Relaxed surfaces of FeCo (Fd-3m)

Miller indices refer to the conventional cell with roughly a = 5.7 Å. A slab's termination, or an adsorbate's site, needn't be the most stable one. Unless it was free, the lattice is the bulk crystal's, which may come from another functional.

A (110) slab (12 Co and 12 Fe atoms, net moment 56.6 μB), relaxed in r2SCAN:
24
Lattice="4.0043 0 0 0 5.663 0 0 0 24.1508" pbc="T T F"
Fe 2.002 1.452 7.034
Fe 0 5.627 7.034
Co 0 2.847 7.161
Co 2.002 4.232 7.161
Co 2.002 0.013 9.049
Co 0 1.403 9.049
Fe 2.002 2.817 9.08
Fe 0 4.262 9.08
Fe 2.002 1.417 11.078
Co 0 2.829 11.071
Co 2.002 4.25 11.071
Fe 0 5.662 11.078
Co 0 1.418 13.08
Fe 2.002 2.83 13.073
Fe 0 4.248 13.073
Co 2.002 5.661 13.08
Fe 2.002 1.431 15.071
Co 0 2.844 15.102
Co 2.002 4.235 15.102
Fe 0 5.648 15.071
Co 2.002 0.015 16.99
Co 0 1.401 16.99
Fe 2.002 2.795 17.116
Fe 0 4.283 17.116

A (111) slab (8 Co and 8 Fe atoms, net moment 37.8 μB), relaxed in r2SCAN:
16
Lattice="4.0043 0 0 -2.0022 3.4679 0 0 0 26.4007" pbc="T T F"
Fe 0 0 7.184
Co 0 2.312 7.987
Co 2.002 1.156 8.615
Fe 0 0 9.512
Fe 0 2.312 10.362
Co 2.002 1.156 11.145
Co 0 0 11.979
Fe 0 2.312 12.792
Fe 2.002 1.156 13.608
Co 0 0 14.422
Co 0 2.312 15.255
Fe 2.002 1.156 16.038
Fe 0 0 16.889
Co 0 2.312 17.786
Co 2.002 1.156 18.414
Fe 0 0 19.216

A (331) slab (16 Co and 16 Fe atoms, net moment 75.7 μB), relaxed in r2SCAN:
32
Lattice="4.0043 0 0 2.0022 8.7272 0 0 0 24.2086" pbc="T T F"
Fe 2.002 8.678 7.188
Co 4.004 7.301 7.549
Co 2.002 5.978 7.833
Fe 4.004 4.607 8.002
Fe 2.002 3.163 8.347
Co 4.004 1.838 8.732
Co 2.002 0.485 8.942
Fe 2.002 7.824 9.369
Fe 4.004 6.413 9.705
Co 2.002 5.031 9.986
Co 4.004 3.688 10.297
Fe 2.002 2.313 10.613
Fe 4.004 0.924 10.978
Co 4.004 8.276 11.294
Co 2.002 6.887 11.63
Fe 4.004 5.515 11.954
Fe 2.002 4.131 12.255
Co 4.004 2.758 12.578
Co 2.002 1.37 12.915
Fe 2.002 8.722 13.231
Fe 4.004 7.333 13.595
Co 2.002 5.958 13.911
Co 4.004 4.615 14.222
Fe 2.002 3.233 14.503
Fe 4.004 1.822 14.839
Co 2.002 0.434 15.267
Co 2.002 7.808 15.477
Fe 4.004 6.483 15.862
Fe 2.002 5.039 16.207
Co 4.004 3.668 16.376
Co 2.002 2.345 16.659
Fe 4.004 0.967 17.021

A (100) slab (8 Co and 8 Fe atoms, net moment 37.9 μB), relaxed in r2SCAN:
16
Lattice="4.0043 0 0 0 4.0043 0 0 0 24.0502" pbc="T T F"
Fe 0 2.002 7.1
Co 2.002 0 7.208
Co 0 0 8.44
Fe 2.002 2.002 8.47
Fe 2.002 0 9.938
Co 0 2.002 9.928
Fe 0 0 11.304
Co 2.002 2.002 11.305
Co 2.002 0 12.745
Fe 0 2.002 12.746
Co 0 0 14.122
Fe 2.002 2.002 14.112
Fe 2.002 0 15.581
Co 0 2.002 15.611
Co 2.002 2.002 16.842
Fe 0 0 16.95
